Relaxed crystal structures

Li2B4O7 (I41cd), relaxed in HSE06:
{"group": "I4_1cd", "cell": {"a": 9.468, "c": 10.748}, "sites": [["Li", "16b", 0.1675, 0.1817, 0.8519], ["B", "16b", 0.1688, 0.0792, 0.219], ["B", "16b", 0.9527, 0.1136, 0.1022], ["O", "16b", 0.2785, 0.1279, 0.2874], ["O", "16b", 0.0748, 0.1748, 0.1716], ["O", "16b", 0.1535, 0.9369, 0.1984], ["O", "8a", 0, 0, 0.0259]]}

LiBO2 (Pna21), relaxed in HSE06:
{"group": "Pna2_1", "cell": {"a": 4.476, "b": 5.85, "c": 4.36}, "sites": [["Li", "4a", 0.4313, 0.1228, 0.495], ["B", "4a", 0.0585, 0.1249, 0.0103], ["O", "4a", 0.0347, 0.0809, 0.3442], ["O", "4a", 0.3768, 0.1717, 0.9317]]}

LiBO2 (I-42d), relaxed in HSE06:
{"group": "I-42d", "cell": {"a": 4.165, "c": 6.544}, "sites": [["B", "4a", 0, 0, 0], ["Li", "4b", 0, 0, 0.5], ["O", "8d", 0.158, 0.25, 0.125]]}

LiBO2 (Pca21), relaxed in HSE06:
{"group": "Pca2_1", "cell": {"a": 4.432, "b": 5.876, "c": 8.741}, "sites": [["Li", "4a", 0.2835, 0.3745, 0.996], ["Li", "4a", 0.3384, 0.1259, 0.2451], ["B", "4a", 0.2799, 0.8753, -0.0007], ["B", "4a", 0.3379, 0.6254, 0.2492], ["O", "4a", 0.2393, 0.8295, 0.165], ["O", "4a", 0.5997, 0.9217, 0.9604], ["O", "4a", 0.3131, 0.6698, 0.4153], ["O", "4a", 0.6575, 0.5788, 0.2094]]}

LiAlO2 (Pna21), relaxed in HSE06:
{"group": "Pna2_1", "cell": {"a": 5.261, "b": 6.262, "c": 4.888}, "sites": [["Li", "4a", 0.4172, 0.1242, 0.496], ["Al", "4a", 0.0787, 0.1262, 0.0032], ["O", "4a", 0.0611, 0.1046, 0.3631], ["O", "4a", 0.3999, 0.1475, 0.9048]]}

Li2SiO3 (Cmc21), relaxed in HSE06:
{"group": "Cmc2_1", "cell": {"a": 9.361, "b": 5.377, "c": 4.675}, "sites": [["Li", "8b", 0.1749, 0.3457, 0], ["Si", "4a", 0, 0.1712, 0.4926], ["O", "8b", 0.1449, 0.3094, 0.4105], ["O", "4a", 0, 0.1142, 0.8455]]}
